Relaxed point defects in V8N (P42/mnm)

Each is one defect in a periodic cell, named by the atoms that it adds and removes. Nearby atoms may have rearranged, and its site needn't be the most stable one. Unless it was free, the lattice is the bulk crystal's, which may come from another functional.

One interstitial H atom (HN4V32), relaxed in r2SCAN with the lattice free:
37
Lattice="0 0 -5.9205 -8.6914 0.0102 14.8013 -0.0101 8.6914 -14.8013" pbc="T T T"
V -1.363 7.334 -14.802
V -1.363 7.334 -11.847
V -1.111 5.353 -10.364
V -3.345 7.587 -10.364
V -1.008 3.246 -8.88
V -3.361 5.336 -8.886
V -5.452 7.689 -8.88
V -1.105 5.353 -7.404
V -3.345 7.593 -7.404
V -1.008 3.246 -5.928
V -3.361 5.336 -5.922
V -5.452 7.689 -5.928
V -0.976 0.983 -4.444
V -2.982 2.986 -4.444
N -4.34 4.358 -4.444
V -5.711 5.716 -4.444
V -7.714 7.722 -4.444
V -0.975 0.983 -1.483
V -2.979 2.989 -1.483
N -4.329 4.368 -1.483
V -5.709 5.718 -1.483
V -7.715 7.723 -1.483
V -3.232 0.996 0.001
V -5.307 3.391 0.006
V -7.701 5.466 0.001
V -5.338 1.109 1.477
V -7.589 3.359 1.477
V -5.307 3.391 2.948
V -3.232 0.996 2.953
V -7.701 5.466 2.953
V -5.306 1.032 4.437
H -6.107 2.591 4.437
V -7.666 3.392 4.437
V -7.332 1.366 5.92
N -8.685 0.013 8.878
V -7.332 1.366 8.875
N -8.685 0.013 11.837
